Relaxed point defects in Ag2GeS3 (Cmc21)

Each is one defect in a periodic cell, named by the atoms that it adds and removes. Nearby atoms may have rearranged, and its site needn't be the most stable one. Unless it was free, the lattice is the bulk crystal's, which may come from another functional.

Ti in place of one Ge atom (Ag16Ge7S24Ti), loosely relaxed in r2SCAN:
48
Lattice="0 7.0404 -6.4509 0 7.0404 6.4509 11.814 0 0" pbc="T T T"
S 5.897 8.034 -4.298
S 4.08 4.851 -3.981
S 7.739 4.859 -3.987
S 9.99 8.423 -3.954
S 1.808 8.417 -3.947
Ge 5.908 5.905 -3.431
Ag 1.905 6.008 -3.305
Ag 9.912 6.01 -3.302
Ti 11.806 9.542 -3.301
Ag 4.025 9.476 -3.237
Ag 7.768 9.475 -3.244
S 5.912 6.023 -1.083
S 11.806 2.55 -1.037
S 0.011 9.552 -0.908
S 1.869 5.711 -0.799
S 9.95 5.723 -0.789
S 4.043 2.155 -0.703
S 7.752 2.158 -0.71
S 4.048 9.179 -0.722
S 7.763 9.177 -0.73
S 1.843 12.703 -0.709
S 9.972 12.7 -0.713
Ge 0.001 4.721 -0.255
Ge 5.9 1.128 -0.187
Ge 5.907 8.155 -0.204
Ag 7.731 11.604 -0.052
Ge 0.001 11.671 -0.118
Ag 1.831 1.024 0.013
Ag 9.948 1.015 0.01
Ag 4.061 4.58 -0.014
Ag 7.757 4.586 -0.004
Ag 4.077 11.601 -0.047
Ag 1.859 8.052 0.098
Ag 9.961 8.069 0.091
S 0.009 4.586 2.04
S 5.91 8.028 2.142
S -0.001 11.573 2.212
S 4.055 4.871 2.5
S 7.774 4.872 2.513
S 1.855 8.406 2.58
S 9.958 8.41 2.571
Ge 5.912 5.898 3.022
Ge -0.001 9.441 3.09
Ag 1.796 5.969 3.238
Ag 10.045 5.97 3.231
Ag 4.095 9.502 3.241
Ag 7.726 9.514 3.237
S 5.905 6.042 5.367

Ti in place of one Ge atom (Ag16Ge7S24Ti, charge +2), loosely relaxed in r2SCAN:
48
Lattice="0 7.0404 -6.4509 0 7.0404 6.4509 11.814 0 0" pbc="T T T"
S 5.897 8.05 -4.276
S 10.718 8.047 -4.178
S 1.033 8.079 -4.17
S 4.103 4.864 -4.012
S 7.697 4.853 -4.018
Ge 5.904 5.931 -3.4
Ag 9.829 5.839 -3.259
Ag 1.972 5.888 -3.284
Ti 11.753 9.83 -3.165
Ag 7.366 9.763 -3.054
Ag 4.439 9.778 -3.039
S 5.918 6.029 -1.064
S 11.812 2.551 -1.036
S 0.005 9.564 -0.868
S 1.878 5.746 -0.804
S 9.941 5.755 -0.78
S 4.061 2.21 -0.677
S 7.737 2.213 -0.681
S 4.028 9.145 -0.697
S 7.791 9.151 -0.708
S 1.865 12.66 -0.658
S 9.949 12.661 -0.664
Ge 0.003 4.736 -0.336
Ge 5.901 1.145 -0.157
Ge 5.913 8.142 -0.174
Ag 1.959 1.019 -0.118
Ag 9.842 1.021 -0.121
Ag 4.149 11.576 -0.067
Ag 7.658 11.589 -0.07
Ag 4.055 4.63 -0.029
Ag 7.767 4.63 -0.007
Ge -0.001 11.692 -0.043
Ag 1.82 8.045 0.126
Ag 9.995 8.064 0.128
S 0.02 4.684 2.008
S 5.91 8.096 2.161
S 11.811 11.552 2.263
S 4.035 4.962 2.472
S 7.791 4.96 2.492
S 1.868 8.397 2.591
S 9.952 8.391 2.594
Ge 5.91 5.981 3.016
Ge 0.002 9.409 3.093
Ag 1.757 5.989 3.32
Ag 10.097 5.972 3.312
Ag 4.076 9.537 3.264
Ag 7.747 9.531 3.266
S 5.904 6.082 5.354

Ti in place of one Ge atom (Ag16Ge7S24Ti, charge -2), loosely relaxed in r2SCAN:
48
Lattice="0 7.0404 -6.4509 0 7.0404 6.4509 11.814 0 0" pbc="T T T"
S 5.908 7.995 -4.336
S 4.085 4.796 -3.972
S 7.737 4.795 -3.977
Ti 11.806 9.412 -4.025
S 1.899 8.244 -3.669
S 9.909 8.235 -3.665
Ge 5.911 5.851 -3.447
Ag 1.766 5.731 -3.287
Ag 10.054 5.72 -3.276
Ag 4.093 9.485 -3.221
Ag 7.718 9.478 -3.198
S 11.811 9.795 -1.402
S 5.919 6.017 -1.091
S 1.821 5.688 -0.767
S 10.005 5.699 -0.753
S 1.876 12.847 -0.832
S 9.943 12.857 -0.835
S 4.059 2.156 -0.745
S 7.747 2.152 -0.747
S 4.04 9.15 -0.711
S 7.782 9.155 -0.691
Ge 0 11.766 -0.358
Ge 5.903 1.109 -0.218
Ag 1.523 8.184 -0.194
Ge 5.911 8.16 -0.205
Ag 10.3 8.19 -0.168
Ag 3.959 11.584 -0.063
Ag 7.851 11.607 -0.07
S 11.809 2.487 -0.044
Ag 4.014 4.596 -0.048
Ag 7.819 4.597 -0.041
Ge 0.007 4.74 0.055
Ag 2.04 0.967 0.318
Ag 9.762 0.97 0.328
S 0.002 11.544 1.896
S 5.904 8.011 2.156
S -0.001 4.795 2.303
S 1.786 8.492 2.259
S 10.031 8.505 2.279
S 4.061 4.842 2.483
S 7.748 4.833 2.492
Ge 5.906 5.882 3.01
Ag 9.84 6.229 3.137
Ag 1.966 6.229 3.15
Ag 3.922 9.381 3.167
Ag 7.885 9.391 3.173
Ge 0.013 9.566 3.288
S 5.903 6.006 5.367

Ti in place of one Ge atom (Ag16Ge7S24Ti, charge -1, atomic moments summing to 0.8 μB), loosely relaxed in r2SCAN:
48
Lattice="0 7.0404 -6.4509 0 7.0404 6.4509 11.814 0 0" pbc="T T T"
S 5.901 8.02 -4.299
S 4.073 4.842 -3.974
S 7.738 4.843 -3.981
S 9.865 8.345 -3.963
S 1.946 8.353 -3.971
Ge 5.905 5.889 -3.436
Ti 11.811 9.387 -3.394
Ag 1.879 5.983 -3.248
Ag 9.928 5.97 -3.248
Ag 4.065 9.507 -3.222
Ag 7.745 9.509 -3.236
S 11.811 2.563 -1.067
S 5.91 6.031 -1.082
S 0.008 9.57 -1.011
S 4.051 2.156 -0.707
S 7.765 2.152 -0.699
S 1.862 5.718 -0.748
S 9.95 5.734 -0.741
S 4.046 9.187 -0.707
S 7.761 9.192 -0.721
S 1.831 12.732 -0.719
S 9.986 12.733 -0.715
Ge 5.906 1.132 -0.181
Ge 11.81 4.722 -0.155
Ge 5.907 8.168 -0.201
Ag 4.033 11.615 -0.052
Ag 7.774 11.626 -0.061
Ge 0.002 11.651 -0.142
Ag 10.031 1.049 0.019
Ag 1.787 1.057 0.008
Ag 4.048 4.583 -0.018
Ag 7.771 4.587 -0.011
Ag 1.796 8.095 0.05
Ag 10.012 8.118 0.042
S 11.807 4.536 2.122
S 5.913 8.036 2.152
S 11.813 11.572 2.219
S 4.056 4.882 2.503
S 7.763 4.886 2.512
S 1.847 8.408 2.544
S 9.962 8.419 2.534
Ge 5.907 5.908 3.032
Ge 11.812 9.453 3.082
Ag 1.804 5.974 3.22
Ag 10.015 5.989 3.224
Ag 4.078 9.488 3.236
Ag 7.74 9.505 3.257
S 5.904 6.043 5.38

Ti in place of one Ge atom (Ag16Ge7S24Ti, charge +1, atomic moments summing to 0.8 μB), loosely relaxed in r2SCAN:
48
Lattice="0 7.0404 -6.4509 0 7.0404 6.4509 11.814 0 0" pbc="T T T"
S 5.898 8.045 -4.275
S 1.009 8.088 -4.167
S 10.714 8.051 -4.184
S 7.696 4.848 -4.021
S 4.099 4.864 -4.008
Ge 5.904 5.92 -3.401
Ag 1.961 5.922 -3.311
Ag 9.839 5.856 -3.29
Ag 7.396 9.746 -3.072
Ti 11.687 9.892 -3.122
Ag 4.445 9.781 -3.034
S 5.921 6.028 -1.062
S 11.807 2.569 -1.042
S 1.888 5.736 -0.833
S 9.937 5.755 -0.808
S 0.025 9.536 -0.786
S 4.057 2.201 -0.676
S 7.736 2.207 -0.681
S 4.03 9.146 -0.692
S 7.791 9.152 -0.709
S 1.855 12.664 -0.661
S 9.971 12.652 -0.681
Ge 0.004 4.756 -0.325
Ge 5.898 1.148 -0.16
Ge 5.914 8.149 -0.177
Ag 1.932 1.036 -0.098
Ag 9.859 1.026 -0.126
Ag 4.128 11.584 -0.069
Ag 7.687 11.596 -0.081
Ag 4.048 4.623 -0.029
Ag 7.784 4.627 -0.007
Ge 0.008 11.655 -0.04
Ag 1.844 8.01 0.143
Ag 9.983 8.052 0.134
S 0.027 4.735 1.963
S 5.909 8.092 2.159
S 0.002 11.543 2.265
S 4.039 4.964 2.474
S 7.786 4.963 2.493
S 1.866 8.388 2.61
S 9.953 8.382 2.607
Ge 5.91 5.978 3.017
Ge 0 9.413 3.101
Ag 10.101 5.945 3.297
Ag 1.752 5.966 3.321
Ag 4.068 9.538 3.264
Ag 7.753 9.531 3.266
S 5.906 6.079 5.359
